Relaxed surfaces of La5Nd3O12 (I212121)

Miller indices refer to the conventional cell with roughly a = 11.3 Å, b = 11.3 Å, c = 11.3 Å. A slab's termination, or an adsorbate's site, needn't be the most stable one. Unless it was free, the lattice is the bulk crystal's, which may come from another functional.

A (111) slab (40 La, 24 Nd and 96 O atoms), relaxed in r2SCAN with the first 74 atoms held:
160
Lattice="15.965 0 0 7.9754 13.833 0 0 0 27.6278" pbc="T T F"
O 16.036 0.334 11.341
O 16.176 13.599 11.332
O 11.662 6.85 11.352
O 1.825 3.153 11.5
O 8.27 6.922 11.453
O 17.771 10.622 11.485
O 10.124 10.161 11.63
O 14.017 10.561 11.617
O 11.73 13.801 11.619
La 8.21 2.159 12.008
La 13.727 5.622 12.014
Nd 12.214 9.066 11.995
La 9.722 12.532 12.006
La 13.953 12.94 12.012
La 21.936 12.96 11.998
Nd 3.966 2.293 12.213
Nd 11.97 2.295 12.185
Nd 7.983 9.202 12.202
Nd 15.944 9.229 12.209
Nd 15.7 2.443 12.409
La 9.966 5.486 12.392
La 17.948 5.465 12.407
La 6.204 5.887 12.39
La 19.704 9.35 12.397
La 18.185 12.81 12.399
O 4.206 4.611 12.799
O 17.838 7.852 12.791
O 5.846 8.245 12.79
O 6.103 1.419 12.918
O 14.128 7.819 12.909
O 7.662 11.487 12.906
O 7.892 4.297 13.076
O 15.726 4.81 13.08
O 20.245 11.613 13.083
O 13.787 1.165 13.28
O 10.076 1.287 13.289
O 12.04 4.444 13.284
O 11.878 9.37 14.339
O 13.89 12.518 14.387
O 10.136 12.663 14.374
O 3.68 2.237 14.612
O 8.194 8.985 14.591
O 16.029 9.554 14.6
O 16.252 2.309 14.713
O 9.788 6.008 14.745
O 17.783 12.373 14.759
O 18.106 5.548 14.889
O 6.035 5.947 14.876
O 19.713 9.188 14.878
La 5.745 1.009 15.274
Nd 4.231 4.453 15.255
La 17.704 7.919 15.265
La 5.971 8.327 15.272
La 13.953 8.347 15.258
La 8.203 11.379 15.268
Nd 11.963 11.515 15.445
Nd 7.962 4.615 15.469
Nd 15.965 4.588 15.462
Nd 19.924 11.512 15.472
La 14.187 1.274 15.65
La 1.983 0.872 15.652
La 9.966 0.852 15.666
La 11.722 4.737 15.656
La 10.203 8.197 15.658
Nd 15.693 11.662 15.669
O 13.828 3.632 16.05
O 9.855 3.238 16.051
O 20.164 13.831 16.059
O 6.145 3.206 16.169
O 15.645 6.874 16.165
O 22.061 10.639 16.178
O 7.743 0.197 16.34
O 12.262 6.999 16.343
O 7.885 13.517 16.336
O 3.984 4.708 7.999
O 5.917 8.002 8.015
O 18.043 8.019 7.999
O 16.068 4.44 8.294
O 8.072 4.828 8.342
O 19.751 11.524 8.302
O 14.006 1.313 8.441
O 10.128 0.964 8.479
O 1.824 1.336 8.474
O 11.766 4.581 8.457
O 9.859 7.802 8.513
O 16.188 11.565 8.469
La 9.759 3.33 8.769
La 13.961 3.692 8.775
La 5.964 3.843 8.82
La 16.294 6.746 8.827
Nd 3.991 6.916 8.775
La 21.637 10.165 8.811
Nd 20.168 13.701 8.82
La 2.207 3.602 9.049
La 17.973 10.114 9.035
Nd 15.923 0.129 9.074
Nd 11.859 6.826 9.081
Nd 7.72 7.035 9.094
Nd 16.086 13.783 9.064
La 3.677 0.194 9.229
La 9.945 9.986 9.238
La 14.272 10.53 9.225
O 12.234 9.239 9.505
O 9.85 12.413 9.498
O 13.782 12.891 9.497
O 7.657 2.216 9.669
O 14.051 6.073 9.691
O 22.174 12.436 9.693
O 4.33 2.343 9.863
O 15.807 8.903 9.855
O 7.764 9.485 9.864
O 5.8 5.758 10.058
O 18.033 5.915 10.062
O 20.052 9.079 10.052
O 11.895 0.151 11.092
O 13.889 3.294 11.118
O 10.145 3.432 11.104
O 13.782 10.395 16.544
O 10.071 10.504 16.557
O 12.027 13.657 16.553
O 3.883 4.754 17.571
O 5.906 7.893 17.597
O 18.121 8.074 17.607
O 16.151 4.31 17.814
O 8.121 4.945 17.814
O 19.588 11.49 17.818
O 16.263 11.582 17.947
O 1.744 1.382 17.981
O 9.841 7.714 17.98
O 10.172 0.904 18.206
O 14.026 1.392 18.151
O 11.681 4.553 18.165
La 9.64 3.283 18.44
La 13.969 3.804 18.441
Nd 20.249 13.623 18.373
Nd 7.864 0.01 18.605
La 5.956 3.729 18.61
La 16.187 6.787 18.619
Nd 12.032 6.98 18.605
La 21.717 10.228 18.641
Nd 7.974 13.701 18.605
La 2.304 3.657 18.82
Nd 7.607 7.082 18.795
La 17.965 9.992 18.839
La 3.759 0.107 18.89
Nd 3.983 6.906 18.879
La 9.944 10.1 18.901
La 14.161 10.485 18.88
O 7.72 2.239 19.151
O 14.028 5.986 19.184
O 12.146 9.225 19.211
O 9.858 12.477 19.218
O 22.086 12.486 19.202
O 13.839 12.832 19.226
O 4.183 2.309 19.349
O 15.859 9.03 19.366
O 7.841 9.341 19.392
O 5.898 5.814 19.667
O 18.039 5.804 19.656
O 19.943 9.109 19.659

A (001) slab (20 La, 12 Nd and 48 O atoms), relaxed in r2SCAN:
80
Lattice="11.284 0 0 0 11.294 0 0 0 26.9374" pbc="T T F"
La 3.129 5.693 8.028
La 8.747 5.71 8.059
La 5.625 2.565 8.325
La 11.271 8.737 8.39
O 6.996 4.675 8.839
O 1.361 6.649 8.871
O 4.239 1.15 9.061
O 9.911 4.365 9.102
O 9.873 10.127 9.143
O 4.057 4.109 9.249
O 4.249 7.007 9.161
O 9.697 7.222 9.368
O 6.528 9.488 9.469
O 0.796 1.823 9.55
O 6.951 1.638 9.71
O 1.332 9.652 9.763
La 2.657 2.351 10.533
Nd 8.319 8.926 10.582
Nd 5.556 11.133 10.576
Nd 11.187 0.107 10.656
La 8.517 3.09 10.652
Nd 0.038 5.588 10.666
Nd 5.689 5.718 10.655
Nd 2.854 8.163 10.697
O 1.58 4.228 11.697
O 7.24 7.068 11.675
O 9.611 1.48 11.891
O 3.974 9.779 11.852
O 6.759 4.088 11.98
O 1.146 7.209 11.982
O 9.877 4.498 12.131
O 4.242 6.778 12.139
O 4.42 1.521 12.164
O 10.04 9.74 12.171
O 1.375 1.094 12.328
O 7.025 10.162 12.283
La 0.022 2.831 13.21
La 5.665 8.45 13.209
La 2.545 5.602 13.432
La 8.161 5.666 13.442
La 3.123 0.019 13.495
La 8.738 11.249 13.506
La 5.619 2.803 13.729
La 11.262 8.478 13.727
O 9.909 6.741 14.609
O 4.259 4.515 14.655
O 7.042 1.131 14.799
O 1.244 4.093 14.766
O 6.863 7.168 14.773
O 1.407 10.145 14.806
O 10.138 1.562 14.956
O 1.673 7.127 15.047
O 4.525 9.735 14.958
O 7.31 4.132 15.085
O 9.704 9.875 15.241
O 4.044 1.421 15.262
Nd 8.43 2.516 16.24
Nd 5.595 0.071 16.282
Nd 0.097 5.754 16.282
La 2.767 8.737 16.285
Nd 11.246 11.235 16.271
Nd 2.965 3.279 16.356
Nd 5.728 5.486 16.362
La 8.627 7.998 16.404
O 9.952 4.005 17.175
O 4.333 7.285 17.227
O 10.488 7.47 17.387
O 4.756 3.841 17.469
O 1.587 1.575 17.57
O 7.227 9.756 17.689
O 7.035 1.36 17.776
O 1.411 4.48 17.794
O 1.373 10.012 17.835
O 7.045 6.797 17.876
O 9.923 1.002 18.066
O 4.288 10.322 18.099
La 0.013 3.09 18.547
La 5.659 8.212 18.612
La 8.155 0.046 18.909
La 2.537 0.063 18.879

A (011) slab (20 La, 12 Nd and 48 O atoms), relaxed in r2SCAN with the first 33 atoms held:
80
Lattice="9.779 0 0 3.2687 9.2165 0 0 0 30.1501" pbc="T T F"
O 12.198 7.202 12.008
Nd 3.272 2.304 12.091
Nd 9.799 6.929 12.104
O 7.41 6.603 12.178
La 0.193 0.136 12.341
O 10.659 2.526 12.332
O 3.974 4.582 12.402
O 10.504 5.515 13.929
La 6.725 8.204 13.867
O 7.23 3.738 13.979
O 9.207 8.275 14.011
La 6.328 1.432 14.105
La 3.081 6.028 14.105
O 8.695 1.006 14.199
O 3.853 1.353 14.23
La 9.591 3.321 14.343
O 4.353 8.077 14.28
O 4.146 4.703 15.807
La 9.599 6.781 15.869
O 7.118 6.933 15.878
O 1.092 2.141 16.031
Nd 6.528 4.604 16.119
Nd 13.034 9.214 16.106
O 11.975 7.045 16.202
O 5.953 2.271 16.359
La 3.47 2.451 16.352
O 8.917 4.527 16.411
Nd 3.477 5.91 17.845
O 8.662 1.145 17.921
O 9.205 7.917 17.961
O 4.35 8.206 17.993
La 9.983 3.181 18.098
La 6.719 7.802 18.098
O 7.448 0.058 7.926
La 2.962 2.148 8.01
O 10.428 2.35 7.997
O 7.802 6.454 8.2
Nd 9.705 0.065 8.303
O 5.266 2.592 8.276
Nd 6.464 4.628 8.328
La 10.05 7.132 8.396
O 2.698 7.014 8.545
O 2.402 0.078 8.557
Nd 6.636 1.317 9.724
O 5.411 5.732 9.926
O 2.654 3.288 9.968
O 7.536 3.605 9.971
La 6.752 7.795 10.011
La 9.951 3.238 10.101
O 10.406 5.578 10.245
O 9.104 8.341 10.233
O 8.992 0.933 10.27
Nd 3.031 5.647 10.355
O 2.554 0.012 11.795
O 5.659 2.073 11.849
La 6.304 4.466 11.914
O 3.874 0.938 18.175
Nd 6.3 0.999 18.317
O 2.556 3.737 18.254
O 5.796 5.469 18.259
O 9.12 4.657 19.832
O 2.395 6.711 19.807
La 12.857 9.115 19.842
O 5.66 2.539 20.038
Nd 3.225 2.296 20.148
Nd 9.795 6.923 20.114
O 0.866 2.015 20.157
O 7.393 7.147 20.348
La 6.706 4.72 20.411
O 10.48 9.214 20.441
O 2.62 3.859 21.697
O 4.053 0.78 21.832
La 10.013 3.711 21.795
O 4.126 8.314 21.808
La 6.287 1.422 21.942
O 5.43 5.762 22.023
La 3.053 6.056 21.963
O 7.724 3.153 22.068
O 10.43 5.987 22.153
La 6.261 7.935 22.187

A (101) slab (20 La, 12 Nd and 48 O atoms), relaxed in r2SCAN with the first 33 atoms held:
80
Lattice="9.779 0 0 -3.2571 9.2206 0 0 0 30.1809" pbc="T T F"
Nd -0.197 3.158 12.045
La 3.077 7.786 12.045
O -0.561 5.515 12.142
O 0.717 0.876 12.167
O 0.715 8.309 12.224
La 6.735 5.611 12.295
O 7.247 0.02 13.738
O 4.153 2.081 13.806
La 3.469 4.463 13.8
Nd 0.013 6.889 14.043
O -2.368 7.208 13.973
Nd 6.542 2.308 14.051
O 2.403 6.597 14.122
O -0.838 2.527 14.24
La 9.603 0.124 14.27
O 5.83 4.592 14.377
La 3.085 8.193 15.804
O 2.557 3.728 15.903
O -0.734 5.501 15.874
O 0.603 8.261 15.94
La 3.468 1.418 16.036
Nd 6.742 6.046 16.036
O 1.096 0.996 16.133
O 5.95 1.328 16.17
O 5.461 8.036 16.199
La 0.205 3.314 16.269
O 5.674 4.702 17.696
La 0.205 6.772 17.802
O 2.691 6.948 17.833
O 8.707 2.139 17.95
Nd 3.283 4.613 18.022
Nd 6.52 9.204 18.03
O -2.165 7.064 18.1
La -0.187 3.667 7.955
O 5.862 8.312 7.969
O 5.574 0.708 8.063
O 7.266 3.736 8.124
La 6.739 6.07 8.155
Nd 3.464 1.48 8.27
O 2.114 3.353 8.272
O -0.543 5.809 8.314
La 3.579 7.949 8.336
O 4.532 5.743 8.469
O 2.418 0.108 9.668
La 6.705 2.175 9.721
O -0.551 2.362 9.819
Nd 0.021 0.006 9.998
Nd 3.225 4.65 9.982
O 2.199 6.785 9.975
O 4.3 2.455 10.1
O 7.155 6.922 10.306
La -0.144 7.041 10.287
O 4.186 9.094 10.303
La 3.044 1.3 11.855
O 7.111 3.233 11.899
O 4.346 5.743 11.892
O 2.141 3.578 11.978
La 6.338 2.455 18.215
O 3.87 2.289 18.271
O 0.884 4.506 18.34
La 6.358 5.926 19.797
O 1.099 1.093 19.904
O 0.648 7.924 19.881
O 5.436 8.194 19.903
Nd 3.103 7.798 20.026
La -0.148 3.154 20.131
O 5.968 0.956 20.154
O 7.248 3.673 20.215
O 3.948 5.51 20.15
La 3.467 1.106 20.421
O 0.904 4.676 21.595
O -2.236 6.719 21.604
La -2.966 9.041 21.749
Nd 6.569 2.3 21.811
O 4.285 2.854 21.88
Nd 0.072 7 21.856
O 8.756 1.735 21.978
La 3.047 4.859 22.134
O 2.469 7.106 22.139
O -0.71 9.129 22.216
